Relaxed crystal structures

KAuSe2 (P4/mbm), relaxed in HSEsol:
{"group": "P4/mbm", "cell": {"a": 7.705, "c": 3.664}, "sites": [["K", "2a", 0, 0, 0], ["Au", "2d", 0, 0.5, 0], ["Se", "4h", 0.1512, 0.6512, 0.5]]}

KNbSe2 (P63/mmc), relaxed in HSEsol:
{"group": "P6_3/mmc", "cell": {"a": 3.546, "c": 16.112}, "sites": [["K", "2a", 0, 0, 0], ["Nb", "2b", 0, 0, 0.25], ["Se", "4f", "1/3", "2/3", 0.1502]]}

AgTaSe2 (P63/mmc), relaxed in HSEsol:
{"group": "P6_3/mmc", "cell": {"a": 3.462, "c": 14.734}, "sites": [["Ag", "2a", 0, 0, 0], ["Ta", "2b", 0, 0, 0.25], ["Se", "4f", "1/3", "2/3", 0.1387]]}

AgScSe2 (P-3m1), relaxed in HSEsol:
{"group": "P-3m1", "cell": {"a": 3.861, "c": 6.537}, "sites": [["Sc", "1a", 0, 0, 0], ["Ag", "1b", 0, 0, 0.5], ["Se", "2d", "1/3", "2/3", 0.2325]]}

PdHfSe2 (P-3m1), relaxed in HSEsol:
{"group": "P-3m1", "cell": {"a": 3.741, "c": 6.297}, "sites": [["Hf", "1a", 0, 0, 0], ["Pd", "1b", 0, 0, 0.5], ["Se", "2d", "1/3", "2/3", 0.2499]]}

BiAuSe2 (P-3m1), relaxed in HSEsol:
{"group": "P-3m1", "cell": {"a": 4.11, "c": 6.557}, "sites": [["Bi", "1a", 0, 0, 0], ["Au", "1b", 0, 0, 0.5], ["Se", "2d", "1/3", "2/3", 0.271]]}

TlLaSe2 (Fm-3m), relaxed in HSEsol:
{"group": "Fm-3m", "cell": {"a": 7.415}, "sites": [["La", "4a", 0, 0, 0], ["Tl", "4b", 0.5, 0.5, 0.5], ["Se", "8c", 0.25, 0.25, 0.25]]}

LaInSe2 (Fm-3m), relaxed in HSEsol:
{"group": "Fm-3m", "cell": {"a": 7.374}, "sites": [["La", "4a", 0, 0, 0], ["In", "4b", 0.5, 0.5, 0.5], ["Se", "8c", 0.25, 0.25, 0.25]]}

LaInSe2 (Amm2), relaxed in HSEsol:
{"group": "Amm2", "cell": {"a": 4.391, "b": 4.136, "c": 11.25}, "sites": [["La", "2a", 0, 0, 0.384], ["Se", "2a", 0, 0, 0.0972], ["In", "2b", 0.5, 0, 0.5951], ["Se", "2b", 0.5, 0, 0.827]]}

TlLaSe2 (Amm2), relaxed in HSEsol:
{"group": "Amm2", "cell": {"a": 4.535, "b": 4.145, "c": 11.17}, "sites": [["La", "2a", 0, 0, 0.384], ["Se", "2a", 0, 0, 0.0984], ["Tl", "2b", 0.5, 0, 0.5937], ["Se", "2b", 0.5, 0, 0.8351]]}

YInSe2 (Amm2), relaxed in HSEsol:
{"group": "Amm2", "cell": {"a": 4.21, "b": 4.001, "c": 11.074}, "sites": [["Y", "2a", 0, 0, 0.384], ["Se", "2a", 0, 0, 0.0937], ["In", "2b", 0.5, 0, 0.5879], ["Se", "2b", 0.5, 0, 0.8222]]}

TlAcSe2 (Amm2), relaxed in HSEsol:
{"group": "Amm2", "cell": {"a": 4.667, "b": 4.241, "c": 11.367}, "sites": [["Ac", "2a", 0, 0, 0.384], ["Se", "2a", 0, 0, 0.1009], ["Tl", "2b", 0.5, 0, 0.5997], ["Se", "2b", 0.5, 0, 0.8391]]}

LaAgSe2 (Amm2), relaxed in HSEsol:
{"group": "Amm2", "cell": {"a": 4.153, "b": 3.891, "c": 12.52}, "sites": [["La", "2a", 0, 0, 0.384], ["Se", "2a", 0, 0, 0.0652], ["Ag", "2b", 0.5, 0, 0.6041], ["Se", "2b", 0.5, 0, 0.8122]]}

HgThSe2 (Amm2), relaxed in HSEsol:
{"group": "Amm2", "cell": {"a": 4.399, "b": 4.07, "c": 10.914}, "sites": [["Th", "2a", 0, 0, 0.384], ["Se", "2a", 0, 0, 0.0899], ["Hg", "2b", 0.5, 0, 0.58], ["Se", "2b", 0.5, 0, 0.8241]]}

AgSbSe2 (P-3m1), relaxed in HSEsol:
{"group": "P-3m1", "cell": {"a": 4.009, "c": 6.702}, "sites": [["Sb", "1a", 0, 0, 0], ["Ag", "1b", 0, 0, 0.5], ["Se", "2d", "1/3", "2/3", 0.254]]}
